Relaxed structures: amorphous Hf60La40 oxynitride with 17% N

A learned potential made each cell by melting and quenching, and DFT then relaxed it at 0 K.

A cell of the glass, with its volume free (Hf23La15N11O52), relaxed in r2SCAN+rVV10:
101
Lattice="11.3179 0 0 0 11.3179 0 0 0 11.3179" pbc="T T T"
Hf 2.81 1.865 0.169
Hf 11.006 3.762 0.153
La 3.412 5.365 0.189
O 2.4 10.999 0.294
O 9.685 2.236 0.461
N 9.437 5.065 0.471
O 11.011 10.739 0.496
O 5.407 10.163 0.638
Hf 6.973 6.595 0.678
O 5.041 7.2 0.722
La 7.678 3.27 1.173
Hf 1.064 9.442 1.335
O 3.696 3.271 1.411
Hf 7.289 10.289 1.73
N 7.449 8.215 1.924
O 6.718 1.1 2.047
O 0.459 3.637 2.011
O 2.922 8.667 1.99
O 2.062 1.588 2.141
O 10.913 8.228 2.133
O 6.97 5.307 2.222
Hf 4.912 8.616 2.184
La 10.916 1.059 2.387
O 2.34 5.523 2.354
La 11.235 5.935 2.672
N 8.871 10.742 2.942
Hf 2.327 3.434 3.034
La 4.532 0.971 3.057
O 0.879 10.467 3.067
O 8.768 2.642 3.398
N 5.655 10.18 3.391
Hf 9.407 8.81 3.484
O 9.283 6.687 3.686
O 4.129 4.351 3.826
Hf 7.227 6.473 3.82
Hf 7.764 1.038 3.89
N 5.135 7.363 3.868
Hf 3.421 6.175 3.959
O 1.487 6.914 4.469
O 3.046 2 4.576
O 7.698 8.391 4.718
O 10.854 1.449 4.832
N 1.146 3.999 4.836
La 1.568 9.253 4.883
N 6.101 1.747 4.994
Hf 5.739 9.07 5.129
O 10.426 9.047 5.231
O 7.546 5.297 5.327
O 8.356 0.267 5.674
Hf 1.248 2.065 5.715
La 9.381 3.617 5.656
O 3.329 5.702 5.93
O 3.776 9.181 5.894
La 4.58 3.53 5.985
O 1.495 11.267 6.106
O 10.466 5.598 6.2
Hf 1.123 5.652 6.156
La 8.935 7.251 6.571
O 5.978 10.53 6.594
La 10.372 11.089 6.572
O 6.266 7.846 6.83
Hf 6.918 1.134 6.86
La 3.619 0.092 7.294
O 2.655 2.404 7.28
O 1.485 7.522 7.341
O 0.055 2.212 7.412
O 8.368 2.432 7.36
La 3.834 7.284 7.452
O 5.338 1.995 7.893
O 5.159 4.816 8.062
O 1.387 5.063 8.088
O 8.577 8.988 8.123
O 8.135 5.461 8.183
Hf 6.639 9.385 8.173
O 7.446 0.078 8.647
Hf 1.455 3.18 8.76
O 2.399 10.52 8.89
Hf 6.417 6.051 8.996
O 10.409 7.067 9.039
O 10.529 10.943 9.004
O 5.614 7.925 9.248
O 5.128 10.477 9.151
La 9.332 1.691 9.416
O 10.479 3.864 9.432
Hf 1.108 6.967 9.408
Hf 5.203 3.212 9.579
O 3.117 6.975 9.678
Hf 9.389 5.566 9.754
N 3.21 3.452 9.989
Hf 0.916 11.091 10.119
O 7.047 2.193 10.338
O 7.973 7.079 10.307
La 9.643 9.07 10.329
Hf 6.276 0.274 10.408
N 0.942 1.876 10.409
La 3.694 9.179 10.508
N 0.947 8.702 10.59
N 6.112 4.905 10.654
O 4.646 1.4 10.794
O 0.955 5.444 10.874
O 7.946 10.66 11.164

A cell of the glass, with its volume free (Hf23La15N11O52), relaxed in r2SCAN+rVV10:
101
Lattice="11.3515 0 0 0 11.3515 0 0 0 11.3515" pbc="T T T"
La 6.982 8.334 0.176
Hf 3.082 7.499 0.435
Hf 0.157 9.479 0.519
La 8.243 1.536 0.623
O 8.778 3.77 0.84
O 1.141 2.759 0.87
O 2.972 0.827 1.019
O 5.532 0.137 1.074
O 4.954 4.285 1.172
Hf 4.738 2.158 1.269
O 2.124 5.866 1.264
O 4.71 7.98 1.361
O 8.314 6.543 1.467
O 0.337 0.247 1.589
N 1.817 8.832 1.576
N 9.825 9.509 1.701
O 6.555 2.345 2.112
La 10.997 4.586 2.222
La 3.776 10.265 2.32
La 7.069 4.546 2.528
Hf 1.665 1.686 2.658
Hf 9.209 7.893 2.745
O 8.825 0.891 2.774
O 7.173 8.745 2.871
O 3.743 2.413 3.01
La 3.319 5.043 3.125
N 10.899 6.806 3.063
Hf 10.433 11.03 3.136
Hf 1.083 8.047 3.41
N 1.312 3.54 3.465
O 2.239 11.208 3.599
O 9.043 4.251 3.791
La 7.021 10.85 3.759
O 5.691 5.548 4.139
O 0.029 1.268 4.2
O 2.574 7.078 4.284
N 0.073 9.588 4.397
O 4.898 0.222 4.556
O 8.968 7.919 4.787
O 9.088 10.886 4.917
Hf 4.355 2.145 5.066
La 8.75 2.201 5.08
La 6.6 7.569 5.07
O 2.401 1.699 5.429
O 3.8 4.152 5.369
O 0.63 5.207 5.398
Hf 0.869 3.152 5.465
Hf 1.187 11.226 5.471
La 9.843 5.808 5.623
N 6.325 2.79 5.651
N 6.323 9.636 5.891
Hf 5.635 4.737 6.087
Hf 9.902 9.346 6.126
O 10.29 3.419 6.168
O 7.54 5.395 6.353
La 2.311 5.924 6.634
O 2.758 10.61 6.563
Hf 4.785 10.848 6.573
O 0.096 10.252 6.92
O 0.553 1.386 6.962
O 4.98 6.547 7.048
N 4.407 1.557 7.182
O 1.93 3.65 7.209
O 7.829 7.649 7.262
O 10.583 7.641 7.279
O 8.405 1.896 7.515
O 8.833 10.152 7.724
O 6.442 0.1 7.839
Hf 2.376 1.753 7.807
Hf 6.297 2.281 7.758
O 2.493 7.766 7.899
Hf 6.946 9.278 7.975
O 4.815 9.553 8.201
N 5.895 4.264 8.313
Hf 7.257 6.003 8.384
La 10.479 3.076 8.457
O 0.506 5.426 8.645
La 1.559 9.735 8.637
Hf 4.228 7.603 8.812
Hf 8.337 0.39 8.904
O 9.08 5.183 8.916
Hf 10.643 6.905 9.144
O 6.273 7.675 9.285
N 2.676 0.407 9.407
O 1.176 2.536 9.512
O 6.875 1.643 9.825
La 4.877 0.029 10.015
O 9.66 1.362 10.013
O 7.31 10.171 10.002
N 3.749 6.003 10.157
O 8.885 7.376 10.225
O 0.39 8.122 10.323
O 3.493 8.846 10.32
Hf 5.117 4.498 10.359
O 0.342 10.82 10.439
O 4.348 2.617 10.634
La 1.647 4.621 10.573
O 6.857 5.474 10.587
Hf 1.431 1.076 10.93
O 10.831 5.426 11.117
Hf 8.847 5.473 11.096

A cell of the glass, with its volume free (Hf22La16N10O53), relaxed in r2SCAN+rVV10:
101
Lattice="11.3395 0 0 0 11.3395 0 0 0 11.3395" pbc="T T T"
La 0.791 3.028 0.053
Hf 3.471 5.905 0.084
O 2.681 9.852 0.372
N 7.853 4.217 0.481
O 7.715 7.152 0.532
Hf 5.875 0.097 0.777
O 4.951 7.216 0.824
O 1.746 6.734 0.853
O 10.564 7.172 0.876
N 7.638 1.127 1.014
O 0.92 0.87 1.108
Hf 6.442 5.676 1.17
O 6.66 9.582 1.202
O 9.988 10.063 1.182
Hf 9.836 5.29 1.343
Hf 2.749 0.247 1.571
N 5.287 2.297 1.621
La 0.729 8.866 1.632
La 10.054 0.918 1.976
N 0.24 4.484 1.95
O 3.422 5.121 2.02
Hf 7.256 2.943 2.267
La 8.525 8.542 2.292
O 9.321 3.217 2.415
O 4.733 10.981 2.361
La 4.378 8.608 2.721
O 2.89 1.883 2.806
N 6.101 4.591 2.839
Hf 1.595 5.593 2.888
O 9.161 6.348 3.049
O 2.085 10.42 3.044
Hf 4.109 3.506 3.106
O 2.105 7.659 3.297
O 6.411 7.578 3.67
O 10.63 8.653 3.946
O 7.561 2.263 4.173
O 2.445 4.288 4.208
O 10.859 0.963 4.252
La 5.914 0.572 4.432
O 7.477 10.114 4.524
La 1.85 0.935 4.635
O 0.354 6.107 4.628
La 9.829 3.211 4.714
O 4.87 2.949 4.875
Hf 9.815 6.823 4.953
O 4.62 9.252 4.991
Hf 1.239 8.135 5.091
La 6.465 4.915 5.169
O 8.786 5.206 5.458
Hf 6.496 8.425 5.484
La 9.628 10.504 5.472
O 3.918 0.48 5.676
O 1.676 9.971 6.012
O 2.543 7.121 6.112
O 8.53 8.136 6.089
O 9.342 1.573 6.461
La 1.731 4.804 6.468
O 6.021 6.727 6.496
O 11.08 7.899 6.535
O 2.012 2.297 6.601
Hf 3.796 10.114 6.715
O 10.884 3.867 6.768
O 6.54 0.659 6.915
O 6.651 3.558 7.134
La 4.351 2.398 7.195
O 5.698 9.363 7.261
Hf 7.842 2.022 7.587
O 3.86 4.64 7.559
La 0.178 1.485 7.742
N 10.2 10.277 7.671
La 4.024 6.999 7.956
Hf 0.798 9.401 8.048
Hf 9.343 8.177 8.115
O 4.336 0.105 8.327
N 2.896 9.156 8.375
O 0.547 5.881 8.464
O 8.94 6.187 8.463
Hf 10.392 4.618 8.579
Hf 6.448 10.694 8.574
O 8.699 3.368 8.938
La 6.871 5.104 8.974
O 7.956 0.727 9.216
O 0.324 3.104 9.178
N 1.147 11.125 9.231
N 7.876 9.175 9.293
N 11.014 8.369 9.504
O 5.757 7.06 9.564
O 6.126 2.548 9.791
O 2.577 6.629 9.842
Hf 3.033 10.612 9.804
La 9.899 10.677 10.14
Hf 0.518 6.711 10.367
O 5.524 10.259 10.353
Hf 8.147 2.383 10.74
O 10.627 5.042 10.686
Hf 6.564 8.415 10.753
O 10.007 1.704 11
O 2.936 3.871 10.957
O 3.879 0.882 11.138
Hf 4.66 2.85 11.13
O 5.289 4.85 11.07

A cell of the glass, with its volume free (Hf23La15N11O52), relaxed in r2SCAN+rVV10:
101
Lattice="11.2849 0 0 0 11.2849 0 0 0 11.2849" pbc="T T T"
Hf 5.741 7.579 0.017
O 7.789 8.433 0.042
O 9.772 6.359 0.523
Hf 4.708 2.787 0.62
O 1.151 7.352 0.567
O 10.353 9.211 0.802
O 7.396 11.169 0.805
O 1.891 10.803 1.03
O 3.772 7.353 1.119
O 6.8 3.063 1.202
Hf 10.362 4.407 1.344
O 0.986 3.631 1.436
Hf 2.433 8.883 1.398
O 9.798 2.414 1.459
Hf 8.531 9.673 1.628
Hf 5.553 10.606 1.67
O 6.155 7.105 1.928
Hf 10.816 7.533 1.909
Hf 6.626 5.085 1.967
N 4.985 1.197 2.115
La 0.611 1.305 2.14
N 4.724 4.142 2.327
O 8.599 4.605 2.477
O 3.929 9.586 2.689
La 8.059 1.739 2.755
O 9.566 11.102 2.77
O 11.129 5.748 2.896
O 1.15 8.416 2.853
N 6.847 9.663 2.964
O 9.164 8.137 3.079
La 2.223 4.573 3.353
O 2.635 2.176 3.478
Hf 4.735 2.589 3.721
La 5.006 7.588 3.801
O 0.962 10.999 3.965
O 6.692 5.775 4.051
O 10.791 2.076 4.289
La 3.217 11.248 4.349
O 6.75 2.833 4.447
La 9.209 5.866 4.538
O 2.935 6.526 4.556
Hf 7.936 9.381 4.644
Hf 10.439 0.043 4.725
O 8.161 0.091 5.083
N 4.154 3.962 5.178
La 1.306 8.136 5.203
O 10.104 9.456 5.252
O 5.006 1.097 5.429
Hf 6.041 4.561 5.599
O 6.16 8.775 5.633
O 1.389 4.335 5.811
O 9.966 4.096 6.05
O 8.431 7.875 5.992
Hf 0.318 2.617 6.111
O 10.853 6.943 6.085
O 2.777 9.778 6.147
Hf 6.936 1.274 6.27
O 2.203 1.504 6.516
Hf 3.178 5.257 6.467
O 7.759 5.51 6.52
N 11.081 0.541 6.611
N 5.078 6.158 6.774
Hf 6.763 7.307 7.003
N 6.472 3.207 7.166
Hf 9.958 8.566 7.176
O 8.71 1.786 7.261
O 2.228 6.913 7.295
Hf 8.48 3.798 7.393
Hf 1.554 11.021 7.368
O 0.612 9.17 7.587
La 4.245 1.922 7.698
O 6.269 0.259 7.806
La 0.044 5.573 7.863
O 11.082 2.88 8.135
O 3.321 4.062 8.136
La 3.687 8.462 8.15
O 9.373 10.149 8.372
Hf 10.151 0.823 8.456
O 3.366 10.975 8.536
N 9.923 7.316 8.84
N 6.719 7.733 8.977
O 8.355 4.795 9.099
La 5.481 4.895 9.149
N 0.769 0.243 9.393
La 7.228 10.385 9.624
O 1.333 5.592 9.762
O 8.784 0.91 9.918
O 4.242 6.874 9.865
La 0.049 8.858 10.047
O 5.648 2.746 10.097
La 1.333 3.287 10.171
Hf 8.436 6.662 10.202
O 2.454 9.048 10.372
Hf 2.511 11.167 10.373
La 8.15 2.894 10.687
O 10.405 3.931 10.695
O 3.108 1.716 10.917
Hf 2.734 6.237 10.989
O 3.447 4.41 11.168
N 6.726 5.674 11.152
O 5.181 9.669 11.177

A cell of the glass, with its volume free (Hf23La15N11O52), relaxed in r2SCAN+rVV10:
101
Lattice="11.3019 0 0 0 11.3019 0 0 0 11.3019" pbc="T T T"
La 2.519 7.219 0.102
Hf 1.098 4.01 0.217
O 8.91 7.009 0.195
O 7.904 3.209 0.328
O 0.263 7.312 0.448
O 2.754 9.648 0.355
La 0.929 0.124 0.514
La 7.542 10.383 0.588
La 7.264 5.437 0.696
La 4.074 2.512 0.832
O 2.699 4.864 1.027
O 10.715 4.314 1.214
O 1.364 2.392 1.62
N 9.868 1.671 1.764
O 9.552 9.992 1.769
Hf 7.864 2.214 2.07
O 3.61 7.724 2.215
La 10.22 7.837 2.232
O 5.859 2.34 2.306
O 5.469 5.444 2.374
Hf 3.232 9.718 2.365
O 1.179 9.692 2.534
O 5.325 9.876 2.507
O 3.241 0.6 2.558
O 7.654 0.349 2.817
O 8.158 6.623 2.872
Hf 10.665 3.187 3.035
La 3.047 5.66 3.288
La 5.944 7.748 3.322
N 8.06 3.667 3.422
Hf 9.705 11.225 3.402
Hf 2.214 2.142 3.516
N 3.811 3.386 3.734
Hf 5.871 3.908 3.691
O 1.122 4.088 3.688
La 5.386 0.508 3.816
O 1.036 7.037 3.781
N 11.262 1.438 4.189
O 10.497 9.544 4.199
O 2.985 9.647 4.427
Hf 8.455 5.593 4.56
Hf 1.034 8.984 4.559
O 10.132 4.334 4.661
O 6.389 5.514 4.883
O 10.031 6.819 5.026
O 8.655 11.251 5.145
Hf 0.424 5.535 5.151
O 7.374 8.209 5.204
O 5.905 2.575 5.307
O 4.658 7.676 5.328
O 2.58 1.408 5.364
O 2.356 5.244 5.772
O 5.916 10.775 5.774
Hf 0.667 1.052 6.074
La 8.026 1.961 6.111
La 3.802 3.34 6.336
O 1.143 10.402 6.285
O 0.762 7.794 6.353
Hf 7.676 9.825 6.38
Hf 6.042 6.913 6.506
La 3.973 9.809 6.53
O 8.136 6.098 6.644
Hf 9.989 7.394 7.031
O 11.238 5.257 7.189
O 1.314 2.666 7.272
O 9.093 3.561 7.262
O 4.688 5.575 7.291
N 9.655 9.368 7.296
O 10.436 1.309 7.452
N 6.332 8.613 7.732
O 7.732 0.277 7.792
La 2.193 6.3 7.939
Hf 0.752 9.347 8.024
O 3.411 0.403 8.09
Hf 10.857 3.404 8.186
O 6.529 3.695 8.168
Hf 8.131 5.007 8.417
O 2.648 8.817 8.394
O 3.508 3.398 8.828
O 9.027 6.919 8.8
O 0.11 7.59 8.795
Hf 9.476 11.042 8.797
Hf 2.324 1.819 9.047
Hf 5.048 4.916 9.257
O 0.219 10.688 9.388
Hf 7.267 8.064 9.472
La 6.799 1.917 9.656
N 9.636 4.412 9.749
N 6.725 6.031 9.653
O 3.703 6.297 9.738
O 8.567 9.592 9.927
N 0.445 2.522 10.08
O 1.017 5.401 10.053
La 4.209 10.41 10.073
N 8.903 1.02 10.296
Hf 10.442 6.435 10.266
N 2.843 1.008 10.791
O 5.473 3.739 10.838
O 6.07 8.833 10.88
O 5.768 0.565 11.133
Hf 9.807 2.606 11.08

A cell of the glass, with its volume free (Hf22La14N10O50), relaxed in r2SCAN+rVV10:
96
Lattice="11.0279 0 0 0 11.0279 0 0 0 11.0279" pbc="T T T"
Hf 2.476 1.732 0.156
Hf 4.547 4.502 0.216
La 3.453 7.741 0.219
O 8.179 6.628 0.421
La 10.44 7.853 0.368
N 0.027 5.091 0.66
La 5.887 0.004 0.825
Hf 9.633 1.406 0.847
O 8.253 10.922 0.885
O 0.638 1.395 0.96
O 6.321 4.275 1.132
O 3.145 3.444 1.466
O 1.644 7.43 1.588
O 5.037 8.838 1.577
N 8.805 3.113 1.661
O 4.013 5.882 1.821
N 3.072 0.838 1.937
La 6.446 6.626 2.121
O 0.124 9.479 2.239
O 5.739 1.798 2.32
Hf 9.666 4.937 2.27
La 1.799 5.12 2.285
Hf 1.153 0.15 2.647
O 10.089 6.977 2.675
O 10.1 0.817 2.828
Hf 7.039 3.249 2.84
Hf 3.932 2.293 3.095
La 8.818 9.897 3.256
O 7.907 5.166 3.408
Hf 1.18 8.21 3.529
Hf 4.736 9.267 3.51
N 2.678 9.587 3.456
O 6.401 10.395 3.558
O 5.325 3.857 3.846
N 10.661 4.637 4.046
O 5.215 7.455 4.079
O 1.814 6.379 4.246
O 7.923 7.894 4.16
O 2.598 3.517 4.515
O 7.677 2.423 4.583
N 0.975 0.428 4.719
La 10.095 2.202 4.744
Hf 9.544 6.762 4.701
O 10.46 8.628 4.733
O 3.908 1.185 4.83
La 4.072 5.518 4.761
Hf 2.761 10.445 5.429
O 9.091 10.939 5.422
La 6.416 0.62 5.719
Hf 1.014 4.951 5.693
O 4.644 9.634 5.654
O 1.702 8.743 5.797
La 6.544 7.931 6.124
Hf 10.867 10.259 6.099
Hf 2.899 2.315 6.346
La 7.32 4.14 6.326
O 8.353 6.386 6.326
O 5.563 5.801 6.466
N 10.895 6.415 6.452
O 1.03 3.121 6.701
O 9.386 3.132 6.799
N 2.61 5.939 6.928
O 1.923 0.011 7.179
N 4.112 3.594 7.203
O 6.843 10.007 7.339
O 4.295 0.958 7.388
O 6.838 2.263 7.518
Hf 1.435 7.548 7.453
O 10.977 9.032 7.717
O 10.555 0.532 7.85
Hf 4.286 5.51 8.073
Hf 9.551 6.444 8.091
Hf 10.493 2.52 8.358
O 5.28 7.445 8.425
La 4.7 9.927 8.514
Hf 5.173 2.335 8.616
O 7.742 5.675 8.688
O 10.167 4.585 8.9
O 2.4 8.689 8.938
Hf 1.062 10.341 8.99
O 8.742 8.057 9.052
O 0.371 6.8 9.232
La 8.363 10.629 9.158
O 5.572 4.316 9.365
O 5.986 0.689 9.634
O 1.195 2.889 9.637
Hf 6.914 7.306 9.775
N 9.208 1.986 9.902
Hf 0.906 4.9 9.922
O 2.656 0.09 10.038
O 2.994 5.45 10.036
O 6.429 9.208 10.185
La 8.02 4.033 10.334
O 10.683 10.014 10.35
O 4.199 2.549 10.455
O 5.451 6.48 10.926
